Relaxed point defects in BiSbSe3 (Pnma)

Each is one defect in a periodic cell, named by the atoms that it adds and removes. Nearby atoms may have rearranged, and its site needn't be the most stable one. Unless it was free, the lattice is the bulk crystal's, which may come from another functional.

Bi in place of one Se atom (Bi13Sb12Se35, charge -1), relaxed in HSE06:
60
Lattice="0 0 11.5805 11.8996 0 0 0 12.1929 0" pbc="T T T"
Sb 7.726 3.084 0.498
Sb 7.695 7.131 0.508
Sb 7.727 11.182 0.498
Se 1.464 3.027 0.618
Se 1.478 7.067 0.632
Se 1.469 11.115 0.628
Se 5.34 3.046 1.495
Se 5.309 7.115 1.482
Se 5.343 11.194 1.496
Bi 0.106 5.056 1.908
Bi 0.108 9.111 1.907
Bi 0.115 0.987 2.001
Se 8.494 1.021 2.189
Se 8.423 5.095 2.233
Se 8.42 9.144 2.232
Bi 2.779 1.002 3.349
Se 2.446 5.108 3.565
Se 2.452 9.087 3.564
Bi 6.199 1.045 3.826
Bi 6.093 5.108 3.849
Bi 6.092 9.174 3.846
Se 11.301 3.054 4.345
Se 11.229 7.109 4.321
Se 11.309 11.164 4.343
Se 7.437 7.148 5.143
Se 7.474 3.126 5.151
Sb 1.834 11.12 5.239
Se 7.475 11.164 5.155
Sb 1.825 3.059 5.251
Sb 1.705 7.087 5.279
Sb 10.215 1.046 6.302
Sb 10.129 5.097 6.333
Sb 10.138 9.181 6.332
Se 4.495 0.983 6.434
Se 4.438 5.039 6.45
Se 4.431 9.118 6.45
Se 0.667 1.018 7.309
Se 0.562 5.153 7.378
Se 0.57 9.087 7.373
Bi 5.815 3.024 7.745
Bi 5.784 7.083 7.729
Bi 5.811 11.143 7.735
Se 9.407 3.047 7.995
Se 9.323 7.129 8.023
Se 9.414 11.207 7.999
Se 3.481 3.036 9.361
Se 3.459 7.106 9.373
Se 3.479 11.176 9.364
Bi 11.727 3.062 9.631
Bi 11.665 7.133 9.576
Bi 11.726 11.207 9.621
Se 6.603 1.015 10.104
Se 6.584 5.079 10.104
Se 6.584 9.137 10.108
Se 10.345 1.048 10.869
Se 10.331 5.081 10.953
Se 10.334 9.212 10.955
Sb 4.218 0.994 11.067
Sb 4.2 5.053 11.08
Sb 4.198 9.126 11.078

One Bi vacancy (Bi11Sb12Se36, charge +1), relaxed in HSE06:
59
Lattice="0 0 11.5805 11.8996 0 0 0 12.1929 0" pbc="T T T"
Sb 7.668 7.155 0.401
Sb 7.721 3.066 0.48
Sb 7.718 11.187 0.463
Se 1.785 10.786 0.607
Se 1.368 7.008 0.816
Se 1.152 2.323 0.993
Se 5.361 3.074 1.492
Se 5.339 7.135 1.492
Se 5.348 11.194 1.452
Bi 0.06 9.193 1.859
Bi 11.703 5.087 2.128
Se 8.487 1.043 2.179
Se 8.46 5.105 2.181
Se 8.458 9.176 2.158
Se 2.048 1.308 2.918
Se 2.354 5.004 3.43
Se 2.398 9.028 3.572
Bi 6.205 1.084 3.75
Bi 6.183 9.179 3.84
Bi 6.175 5.148 3.889
Se 11.165 7.023 4.327
Se 11.038 3.112 4.381
Se 11.18 11.18 4.387
Sb 1.597 2.969 5.017
Sb 1.738 6.991 5.149
Se 7.499 11.24 5.134
Se 7.466 3.095 5.209
Se 7.512 7.174 5.19
Sb 1.594 10.899 5.354
Se 4.339 0.981 6.326
Sb 10.163 5.097 6.255
Sb 10.13 0.939 6.385
Se 4.369 5.113 6.369
Se 4.441 9.157 6.41
Sb 10.086 9.311 6.453
Se 0.667 5.054 7.245
Se 0.718 9.191 7.183
Se 0.645 1.006 7.296
Bi 5.611 3.019 7.645
Bi 5.804 11.218 7.631
Bi 5.734 7.121 7.755
Se 9.434 2.968 8.117
Se 9.566 7.213 8.077
Se 9.505 11.242 8.189
Bi 11.863 3.126 9.227
Se 3.497 11.212 9.346
Se 3.353 3.097 9.429
Se 3.41 7.135 9.375
Bi 11.818 7.118 9.795
Bi 0.28 11.21 9.905
Se 6.576 1.076 10.031
Se 6.648 9.17 10.021
Se 6.541 5.109 10.085
Se 10.495 5.063 10.917
Se 10.461 9.279 10.924
Sb 4.241 1.061 11.077
Sb 4.183 5.18 11.092
Sb 4.239 9.227 11.072
Se 11.183 1.253 11.542

One Bi vacancy (Bi11Sb12Se36, atomic moments summing to 0.6 μB), relaxed in HSE06:
59
Lattice="0 0 11.5805 11.8996 0 0 0 12.1929 0" pbc="T T T"
Sb 7.656 7.176 0.416
Sb 7.742 3.083 0.477
Sb 7.732 11.208 0.47
Se 1.693 10.855 0.627
Se 1.438 6.947 0.72
Se 1.209 2.334 1.246
Se 5.374 3.086 1.477
Se 5.324 7.139 1.495
Se 5.349 11.213 1.459
Bi 0.107 9.109 1.853
Bi 0.005 4.97 2.068
Se 8.477 1.057 2.182
Se 8.464 5.108 2.184
Se 8.438 9.185 2.17
Se 2.296 1.474 3.112
Se 2.428 5.065 3.528
Se 2.429 9.027 3.562
Bi 6.186 1.097 3.748
Bi 6.189 5.161 3.847
Bi 6.149 9.199 3.833
Se 11.21 7.015 4.314
Se 11.212 11.183 4.302
Se 11.165 3.112 4.43
Se 7.467 11.249 5.129
Sb 1.712 3.076 5.204
Se 7.459 3.104 5.198
Sb 1.733 7.033 5.221
Se 7.488 7.196 5.169
Sb 1.599 10.901 5.328
Sb 10.193 5.053 6.188
Sb 10.158 0.906 6.324
Se 4.347 0.992 6.348
Se 4.398 5.117 6.395
Se 4.443 9.164 6.426
Sb 10.099 9.258 6.378
Se 0.701 9.185 7.166
Se 0.655 0.986 7.262
Se 0.635 5.1 7.281
Bi 5.629 3.029 7.667
Bi 5.794 11.219 7.66
Bi 5.747 7.129 7.778
Se 9.416 2.973 8.012
Se 9.512 7.232 8.037
Se 9.49 11.194 8.104
Bi 11.753 2.991 9.34
Se 3.365 3.099 9.424
Se 3.419 7.157 9.373
Se 3.49 11.232 9.356
Bi 11.743 7.062 9.705
Bi 0.139 11.198 9.912
Se 6.569 1.079 10.058
Se 6.543 5.122 10.078
Se 6.607 9.183 10.055
Se 10.477 5.009 10.939
Se 10.419 9.215 10.944
Sb 4.221 1.089 11.086
Sb 4.176 5.194 11.081
Sb 4.192 9.271 11.092
Se 10.824 1.115 11.184

One Bi vacancy (Bi11Sb12Se36, charge -1), relaxed in HSE06:
59
Lattice="0 0 11.5805 11.8996 0 0 0 12.1929 0" pbc="T T T"
Sb 7.658 7.215 0.464
Se 1.658 10.816 0.466
Sb 7.694 3.107 0.589
Sb 7.714 11.262 0.575
Se 1.406 6.853 0.662
Se 0.684 2.177 0.861
Se 5.305 3.121 1.549
Se 5.316 7.176 1.528
Se 5.314 11.239 1.498
Bi 11.785 4.811 1.808
Bi 0.143 9.064 1.755
Se 8.433 5.128 2.245
Se 8.437 9.223 2.226
Se 8.401 1.082 2.279
Se 2.395 4.93 3.414
Se 2.528 1.019 3.512
Se 2.481 9.09 3.494
Bi 6.019 1.113 3.859
Bi 6.111 5.182 3.899
Bi 6.132 9.23 3.898
Se 11.215 7.067 4.313
Se 11.285 11.157 4.35
Se 11.253 3.038 4.438
Sb 1.748 7.028 5.099
Sb 1.804 11.189 5.145
Sb 1.834 2.941 5.181
Se 7.422 3.132 5.193
Se 7.482 7.213 5.183
Se 7.469 11.291 5.153
Sb 10.216 5.018 6.166
Sb 10.221 0.91 6.251
Se 4.413 5.126 6.445
Sb 10.22 9.202 6.35
Se 4.473 1.014 6.505
Se 4.481 9.207 6.481
Se 0.693 0.982 7.275
Se 0.641 5.133 7.283
Se 0.709 9.125 7.329
Bi 5.739 3.094 7.757
Bi 5.768 7.163 7.812
Bi 5.912 11.208 7.757
Se 9.454 2.991 7.962
Se 9.427 7.144 7.99
Se 9.492 11.21 8.088
Bi 11.803 3.132 9.311
Se 3.421 3.137 9.424
Se 3.428 7.183 9.393
Se 3.543 11.246 9.355
Bi 11.688 7.112 9.565
Bi 0.069 11.105 9.672
Se 6.563 1.102 10.11
Se 6.557 5.164 10.147
Se 6.616 9.183 10.105
Se 10.352 5.036 10.858
Se 10.387 9.207 10.918
Sb 4.193 1.098 11.086
Sb 4.181 5.229 11.122
Sb 4.176 9.285 11.113
Se 10.818 1.274 11.159

One Bi vacancy (Bi11Sb12Se36, charge -2, atomic moments summing to 0.6 μB), relaxed in HSE06:
59
Lattice="0 0 11.5805 11.8996 0 0 0 12.1929 0" pbc="T T T"
Sb 7.646 7.215 0.492
Se 1.677 10.829 0.481
Sb 7.716 11.287 0.541
Se 1.2 2.718 0.608
Sb 7.686 3.124 0.584
Se 1.454 6.909 0.631
Se 5.279 3.126 1.518
Se 5.288 7.188 1.518
Se 5.308 11.236 1.468
Bi 0.064 4.861 1.833
Bi 0.197 9.072 1.805
Se 8.419 9.227 2.225
Se 8.362 1.087 2.27
Se 8.399 5.147 2.251
Se 2.461 0.947 3.507
Se 2.429 4.953 3.506
Se 2.486 9.074 3.553
Bi 5.965 1.113 3.858
Bi 6.069 5.201 3.878
Bi 6.111 9.237 3.874
Se 11.231 7.057 4.333
Se 11.257 3.001 4.39
Se 11.285 11.118 4.358
Se 7.399 3.137 5.133
Se 7.442 11.307 5.131
Sb 1.804 2.883 5.191
Sb 1.718 7.014 5.235
Se 7.457 7.219 5.165
Sb 1.801 11.165 5.192
Sb 10.21 4.957 6.194
Sb 10.205 0.919 6.296
Sb 10.214 9.18 6.268
Se 4.485 1.032 6.511
Se 4.43 5.12 6.463
Se 4.482 9.208 6.486
Se 0.679 0.963 7.289
Se 0.637 5.073 7.283
Se 0.67 9.062 7.293
Bi 5.804 3.103 7.744
Bi 5.772 7.166 7.83
Bi 5.913 11.2 7.767
Se 9.409 2.967 7.974
Se 9.396 7.096 7.953
Se 9.474 11.164 8.053
Se 3.539 11.264 9.342
Se 3.464 3.13 9.372
Se 3.419 7.179 9.372
Bi 11.746 3.073 9.543
Bi 11.641 7.089 9.517
Bi 11.897 11.137 9.728
Se 6.582 1.102 10.118
Se 6.541 5.166 10.144
Se 6.606 9.193 10.087
Se 10.313 5.042 10.902
Se 10.38 9.176 10.937
Sb 4.194 1.124 11.079
Sb 4.144 5.198 11.089
Sb 4.156 9.309 11.106
Se 10.765 1.069 11.154

One Bi vacancy (Bi11Sb12Se36, charge -3), relaxed in HSE06:
59
Lattice="0 0 11.5805 11.8996 0 0 0 12.1929 0" pbc="T T T"
Sb 7.69 3.118 0.514
Se 1.673 3.219 0.452
Sb 7.606 7.174 0.465
Se 1.665 10.897 0.454
Sb 7.713 11.272 0.53
Se 1.477 7.054 0.655
Se 5.266 3.103 1.443
Se 5.288 11.205 1.439
Se 5.268 7.163 1.527
Bi 0.219 4.96 1.855
Bi 0.222 9.167 1.867
Se 8.327 1.074 2.241
Se 8.388 5.117 2.217
Se 8.406 9.202 2.21
Se 2.428 0.985 3.522
Se 2.465 5.01 3.61
Se 2.473 9.137 3.596
Bi 5.945 1.079 3.84
Bi 6.077 5.179 3.848
Bi 6.1 9.188 3.826
Se 11.258 7.087 4.338
Se 11.265 3.017 4.397
Se 11.273 11.15 4.394
Se 7.418 3.098 5.081
Se 7.451 7.189 5.143
Se 7.424 11.292 5.089
Sb 1.788 2.898 5.247
Sb 1.794 11.218 5.226
Sb 1.695 7.043 5.345
Sb 10.198 4.947 6.224
Sb 10.183 0.971 6.316
Sb 10.193 9.192 6.254
Se 4.513 1.015 6.508
Se 4.468 5.055 6.464
Se 4.485 9.168 6.459
Se 0.655 0.982 7.309
Se 0.634 5.081 7.296
Se 0.63 9.083 7.313
Bi 5.907 3.076 7.729
Bi 5.921 11.151 7.727
Bi 5.734 7.12 7.867
Se 9.417 3.015 7.995
Se 9.38 7.096 7.963
Se 9.423 11.159 8.014
Se 3.536 3.057 9.301
Se 3.37 7.141 9.343
Se 3.535 11.21 9.3
Bi 11.623 7.103 9.522
Bi 11.757 3.007 9.773
Bi 11.778 11.189 9.783
Se 6.61 1.048 10.102
Se 6.541 5.134 10.119
Se 6.562 9.146 10.079
Sb 4.215 1.018 11.045
Se 10.333 5.043 10.966
Se 10.348 9.166 10.959
Se 10.482 1.005 11.092
Sb 4.069 4.994 11.089
Sb 4.096 9.227 11.061

One interstitial Se atom (Bi12Sb12Se37, charge +4), relaxed in HSE06:
61
Lattice="0 0 11.5805 11.8996 0 0 0 12.1929 0" pbc="T T T"
Sb 7.528 3.383 0.368
Sb 7.66 7.219 0.375
Sb 7.511 11.023 0.365
Se 1.542 3.026 0.608
Se 1.536 11.134 0.596
Se 1.541 7.083 0.654
Se 5.176 3.157 1.416
Se 5.248 7.229 1.402
Se 5.168 11.236 1.438
Bi 0.269 0.997 1.927
Bi 0.271 5.049 2.048
Bi 0.254 9.137 2.033
Se 8.34 5.282 2.115
Se 8.356 9.125 2.132
Se 8.649 2.371 2.917
Se 8.659 12.117 2.865
Bi 5.939 5.276 3.582
Bi 5.301 1.119 3.704
Se 2.54 5.065 3.691
Se 2.531 9.106 3.683
Bi 5.982 9.188 3.651
Se 2.459 0.996 3.755
Se 11.441 3.039 4.408
Se 11.339 7.097 4.368
Se 11.426 11.17 4.389
Se 7.308 2.996 4.736
Se 7.393 11.539 4.734
Se 7.476 7.216 4.931
Sb 1.81 7.069 5.366
Sb 1.804 11.041 5.534
Sb 1.815 3.075 5.565
Sb 10.203 1.016 6.312
Se 4.734 5.004 6.336
Sb 10.188 5.082 6.294
Sb 10.19 9.125 6.286
Se 4.644 9.219 6.379
Se 4.545 1.018 6.473
Se 0.646 1.007 7.357
Se 0.627 5.033 7.363
Bi 6.048 7.13 7.406
Se 0.633 9.162 7.357
Se 9.321 11.184 7.948
Bi 5.831 3.016 7.974
Se 9.326 3.032 7.963
Se 9.434 7.114 7.976
Bi 5.812 11.219 7.971
Se 3.546 7.162 9.191
Se 3.439 3.116 9.278
Se 3.432 11.227 9.28
Bi 11.542 3.039 9.726
Bi 11.706 7.119 9.727
Bi 11.535 11.209 9.716
Se 6.519 1.053 10.117
Se 6.533 5.139 10.104
Se 6.519 9.213 10.121
Se 10.329 5.133 11.037
Sb 4.049 5.183 10.955
Sb 4.022 9.106 10.957
Se 10.323 9.137 11.022
Se 10.219 1.04 11.136
Sb 4.1 1.053 11.054

One interstitial Se atom (Bi12Sb12Se37, charge +3, atomic moments summing to 0.7 μB), loosely relaxed in HSE06:
61
Lattice="0 0 11.5805 11.8996 0 0 0 12.1929 0" pbc="T T T"
Sb 7.444 3.519 0.304
Sb 7.69 7.253 0.518
Se 1.479 2.979 0.591
Se 1.536 11.066 0.597
Sb 7.651 11.083 0.552
Se 1.488 6.995 0.665
Se 9.797 1.936 1.143
Se 5.24 3.147 1.518
Se 5.279 7.222 1.462
Se 5.29 11.261 1.53
Bi 0.089 4.944 1.878
Bi 0.146 9.099 1.896
Bi 0.543 0.924 2.206
Se 8.372 5.228 2.176
Se 8.434 9.132 2.232
Se 8.661 0.445 2.705
Se 2.43 5.03 3.564
Se 2.493 9.066 3.568
Se 2.721 0.955 3.765
Bi 6.063 9.268 3.838
Bi 6.058 5.212 3.878
Bi 6.031 1.174 3.997
Se 11.362 2.947 4.314
Se 11.377 11.128 4.33
Se 11.263 7.128 4.382
Se 7.547 11.317 5.008
Se 7.469 3.22 5.128
Se 7.46 7.238 5.133
Sb 1.805 7.022 5.203
Sb 1.79 3.046 5.407
Sb 1.821 11.005 5.381
Sb 10.217 0.951 6.238
Sb 10.156 5.061 6.267
Sb 10.19 9.028 6.285
Se 4.422 5.173 6.429
Se 4.49 9.286 6.441
Se 4.498 1.091 6.474
Se 0.678 0.968 7.288
Se 0.633 4.996 7.296
Se 0.668 9.112 7.348
Bi 5.79 7.225 7.614
Bi 5.793 3.151 7.771
Se 9.414 3.018 7.922
Bi 5.798 11.278 7.934
Se 9.468 7.052 7.99
Se 9.452 11.189 8.015
Se 3.442 3.162 9.358
Se 3.47 7.238 9.362
Se 3.499 11.292 9.4
Bi 11.712 3.05 9.456
Bi 11.807 10.995 9.469
Bi 11.782 7.042 9.693
Se 6.577 1.174 10.123
Se 6.497 5.236 10.099
Se 6.581 9.274 10.15
Se 9.998 0.959 10.606
Se 10.359 5.035 10.898
Se 10.412 9.096 10.903
Sb 4.193 1.196 11.119
Sb 4.055 5.253 11.07
Sb 4.19 9.254 11.17

One interstitial Se atom (Bi12Sb12Se37, charge +2), loosely relaxed in HSE06:
61
Lattice="0 0 11.5805 11.8996 0 0 0 12.1929 0" pbc="T T T"
Sb 7.496 3.522 0.218
Sb 7.672 7.246 0.514
Se 1.465 2.966 0.591
Se 1.556 11.036 0.595
Sb 7.651 11.093 0.591
Se 1.48 6.993 0.671
Se 9.831 1.948 1.204
Se 5.276 3.15 1.461
Se 5.268 7.221 1.463
Se 5.282 11.264 1.544
Bi 0.083 4.937 1.878
Bi 0.156 9.09 1.899
Bi 0.545 0.909 2.225
Se 8.378 5.221 2.161
Se 8.424 9.123 2.241
Se 8.693 0.415 2.735
Se 2.426 5.035 3.554
Se 2.488 9.074 3.581
Se 2.783 0.975 3.758
Bi 6.073 5.205 3.837
Bi 6.051 9.252 3.858
Bi 6.051 1.155 3.956
Se 11.378 2.935 4.312
Se 11.266 7.128 4.369
Se 11.397 11.12 4.379
Se 7.529 11.292 5.026
Se 7.457 3.217 5.129
Se 7.44 7.224 5.148
Sb 1.794 7.021 5.222
Sb 1.825 3.031 5.37
Sb 1.849 11.005 5.411
Sb 10.228 0.944 6.24
Sb 10.158 5.07 6.265
Sb 10.213 9.059 6.287
Se 4.416 5.155 6.414
Se 4.471 9.283 6.428
Se 4.516 1.093 6.478
Se 0.679 0.976 7.3
Se 0.633 5.004 7.286
Se 0.679 9.128 7.348
Bi 5.745 7.222 7.631
Bi 5.791 3.152 7.764
Se 9.418 3.029 7.911
Bi 5.794 11.291 7.935
Se 9.475 7.062 7.986
Se 9.459 11.192 8.021
Se 3.437 3.16 9.358
Se 3.438 7.247 9.362
Se 3.464 11.278 9.385
Bi 11.705 3.06 9.476
Bi 11.789 11.048 9.559
Bi 11.783 7.06 9.668
Se 6.545 1.127 10.099
Se 6.436 5.286 10.06
Se 6.572 9.268 10.145
Se 9.992 0.99 10.622
Se 10.369 5.056 10.903
Se 10.401 9.103 10.912
Sb 4.184 1.184 11.106
Sb 4.041 5.234 11.069
Sb 4.177 9.253 11.138

One interstitial Se atom (Bi12Sb12Se37, charge +1, atomic moments summing to 0.7 μB), relaxed in HSE06:
61
Lattice="0 0 11.5805 11.8996 0 0 0 12.1929 0" pbc="T T T"
Sb 7.619 2.556 0.262
Sb 7.622 10.916 0.449
Sb 7.659 7.123 0.457
Se 1.581 3.101 0.609
Se 1.583 7.243 0.629
Se 1.51 11.259 0.641
Se 5.229 11.013 1.418
Se 5.398 2.958 1.482
Se 5.288 6.991 1.454
Bi 0.264 5.159 1.888
Bi 0.172 9.222 1.946
Bi 0.22 1.108 1.976
Se 9.37 3.65 1.981
Se 8.378 0.687 2.086
Se 8.366 9.05 2.209
Se 8.593 5.688 2.709
Se 2.503 1.124 3.594
Se 2.548 5.158 3.613
Se 2.483 9.253 3.582
Bi 6.088 0.941 3.804
Bi 6 9.088 3.858
Bi 6.031 5.033 3.965
Se 11.325 7.204 4.298
Se 11.28 11.304 4.291
Se 11.352 3.145 4.389
Se 7.473 2.962 5.076
Se 7.441 11.091 5.095
Se 7.382 7.128 5.205
Sb 1.84 3.159 5.341
Sb 1.786 7.232 5.299
Sb 1.747 11.277 5.296
Sb 10.205 1.183 6.288
Sb 10.211 5.23 6.289
Sb 10.175 9.276 6.281
Se 4.468 0.861 6.391
Se 4.407 8.964 6.442
Se 4.469 4.892 6.451
Se 0.659 9.27 7.241
Se 0.664 1.112 7.302
Se 0.682 5.201 7.277
Bi 5.776 11.016 7.636
Bi 5.833 2.888 7.741
Bi 5.787 6.96 7.799
Se 9.468 3.19 7.993
Se 9.477 7.239 7.997
Se 9.43 11.277 7.977
Se 3.499 2.895 9.318
Se 3.459 11.027 9.333
Se 3.463 6.92 9.362
Bi 11.772 3.191 9.634
Bi 11.798 7.264 9.627
Bi 11.716 11.299 9.606
Se 6.518 0.764 10.018
Se 6.654 4.88 10.077
Se 6.545 8.927 10.059
Se 10.404 1.178 10.927
Se 10.471 5.273 10.939
Se 10.396 9.265 10.95
Sb 4.123 0.784 11.042
Sb 4.261 4.848 11.066
Sb 4.151 8.922 11.091

One interstitial Se atom (Bi12Sb12Se37), relaxed in HSE06:
61
Lattice="0 0 11.5805 11.8996 0 0 0 12.1929 0" pbc="T T T"
Sb 7.737 2.616 0.273
Sb 7.613 10.922 0.405
Sb 7.683 7.087 0.485
Se 1.57 3.099 0.627
Se 1.558 7.217 0.654
Se 1.51 11.247 0.66
Se 5.292 6.994 1.445
Se 5.234 11.034 1.406
Se 5.467 2.993 1.475
Bi 0.188 5.118 1.89
Bi 0.155 9.208 1.945
Bi 0.193 1.103 1.958
Se 8.407 0.677 2.062
Se 9.338 3.577 2.147
Se 8.369 9.061 2.19
Se 8.596 5.712 2.701
Se 2.495 1.115 3.585
Se 2.536 5.145 3.602
Se 2.472 9.239 3.572
Bi 6.117 0.957 3.774
Bi 6.011 9.104 3.884
Bi 6.05 5.048 3.951
Se 11.326 7.196 4.309
Se 11.279 11.298 4.301
Se 11.411 3.143 4.419
Se 7.447 2.974 5.114
Se 7.446 11.106 5.107
Se 7.372 7.155 5.246
Sb 1.898 3.146 5.348
Sb 1.799 7.211 5.289
Sb 1.757 11.268 5.289
Sb 10.227 1.189 6.287
Sb 10.227 5.225 6.295
Sb 10.178 9.274 6.289
Se 4.445 0.856 6.361
Se 4.463 4.924 6.444
Se 4.378 8.983 6.42
Se 0.664 9.257 7.244
Se 0.682 1.099 7.313
Se 0.695 5.198 7.29
Bi 5.793 2.889 7.744
Bi 5.73 11.035 7.668
Bi 5.77 6.979 7.804
Se 9.479 3.183 8.003
Se 9.486 7.228 8.006
Se 9.448 11.273 7.984
Se 3.453 2.914 9.309
Se 3.406 11.026 9.33
Se 3.42 6.938 9.355
Bi 11.791 3.179 9.628
Bi 11.806 7.252 9.643
Bi 11.747 11.274 9.595
Se 6.497 0.759 9.961
Se 6.606 4.926 9.992
Se 6.513 8.948 10.038
Se 10.441 1.153 10.915
Se 10.464 5.254 10.941
Se 10.4 9.26 10.949
Sb 4.146 0.787 11.018
Sb 4.257 4.866 11.038
Sb 4.137 8.92 11.08

One interstitial Se atom (Bi12Sb12Se37, charge -1, atomic moments summing to 0.6 μB), relaxed in HSE06:
61
Lattice="0 0 11.5805 11.8996 0 0 0 12.1929 0" pbc="T T T"
Sb 8.094 3.071 0.369
Sb 7.676 7.117 0.478
Sb 7.671 11.183 0.47
Se 1.441 11.149 0.64
Se 1.458 7.109 0.653
Se 1.454 3.026 0.75
Se 5.552 2.986 0.995
Se 5.302 7.039 1.44
Se 5.304 11.223 1.456
Bi 0.072 9.129 1.926
Bi 0.013 0.99 1.952
Bi 0.04 5.094 1.971
Se 8.507 1.057 2.137
Se 8.459 5.022 2.162
Se 8.423 9.133 2.165
Se 4.285 3.039 3.239
Se 2.261 0.807 3.617
Se 2.298 5.299 3.638
Se 2.355 9.163 3.571
Bi 6.139 9.146 3.926
Bi 6.153 1.048 3.951
Bi 6.101 5.084 3.976
Se 11.243 3.056 4.264
Se 11.11 7.199 4.379
Se 11.097 11.116 4.402
Sb 1.734 3.046 5.227
Se 7.546 3.089 5.208
Se 7.56 7.261 5.25
Se 7.542 11.059 5.241
Sb 1.613 7.208 5.323
Sb 1.6 11.099 5.317
Se 4.454 0.964 6.335
Se 4.38 9.085 6.338
Sb 10.025 9.198 6.335
Sb 10.128 1.064 6.363
Se 4.45 5.049 6.381
Sb 10.132 5.13 6.356
Se 0.636 1.07 7.271
Se 0.644 5.069 7.253
Se 0.506 9.145 7.383
Bi 5.779 3.006 7.727
Bi 5.784 7.114 7.7
Bi 5.755 11.111 7.682
Se 9.462 3.078 8.071
Se 9.407 7.05 8.081
Se 9.387 11.283 8.069
Se 3.424 3.011 9.281
Se 3.425 7.118 9.308
Se 3.405 11.097 9.298
Bi 11.812 3.091 9.647
Bi 11.767 7.173 9.62
Bi 11.773 11.183 9.609
Se 6.58 0.915 9.918
Se 6.599 5.097 9.922
Se 6.561 9.12 10.08
Se 10.418 1.078 10.889
Se 10.418 5.115 10.92
Se 10.354 9.191 10.899
Sb 4.227 0.942 10.984
Sb 4.256 5.022 10.993
Sb 4.161 9.083 11.027

One interstitial Se atom (Bi12Sb12Se37, charge -2), relaxed in HSE06:
61
Lattice="0 0 11.5805 11.8996 0 0 0 12.1929 0" pbc="T T T"
Sb 8.064 3.076 0.289
Sb 7.696 7.113 0.485
Sb 7.709 11.181 0.488
Se 1.466 7.132 0.617
Se 1.445 11.126 0.613
Se 1.456 3.026 0.77
Se 5.624 2.979 1.046
Se 5.316 7.045 1.438
Se 5.322 11.22 1.439
Bi 0.058 9.132 1.848
Bi 0.011 0.997 1.994
Bi 0.045 5.087 1.983
Se 8.51 1.063 2.117
Se 8.454 5.006 2.133
Se 8.417 9.138 2.187
Se 4.069 3.041 3.443
Se 2.268 0.666 3.62
Se 2.309 9.16 3.598
Se 2.297 5.449 3.65
Bi 6.08 1.09 3.873
Bi 6.018 5.045 3.93
Bi 6.108 9.159 3.919
Se 11.383 3.05 4.179
Se 11.071 7.217 4.426
Se 11.067 11.107 4.431
Sb 1.985 3.059 5.093
Se 7.523 3.085 5.153
Se 7.512 7.242 5.206
Se 7.493 11.112 5.195
Sb 1.577 7.259 5.369
Sb 1.567 11.064 5.354
Se 4.466 0.95 6.341
Se 4.378 9.079 6.344
Sb 9.965 9.181 6.316
Sb 10.151 1.05 6.386
Se 4.468 5.064 6.391
Sb 10.157 5.122 6.375
Se 0.631 5.101 7.332
Se 0.621 1.038 7.35
Se 0.425 9.154 7.396
Bi 5.806 2.996 7.689
Bi 5.797 7.129 7.705
Bi 5.761 11.106 7.693
Se 9.456 3.073 8.087
Se 9.372 7.027 8.069
Se 9.344 11.303 8.066
Se 3.47 3.019 9.29
Se 3.448 7.094 9.319
Se 3.423 11.114 9.309
Bi 11.814 3.08 9.635
Bi 11.768 7.151 9.599
Bi 11.754 11.191 9.596
Se 6.623 0.912 9.891
Se 6.65 5.098 9.923
Se 6.566 9.12 10.073
Se 10.436 1.066 10.902
Se 10.441 5.123 10.922
Se 10.316 9.177 10.893
Sb 4.305 0.996 11.016
Sb 4.327 4.975 11.033
Sb 4.155 9.087 11.004
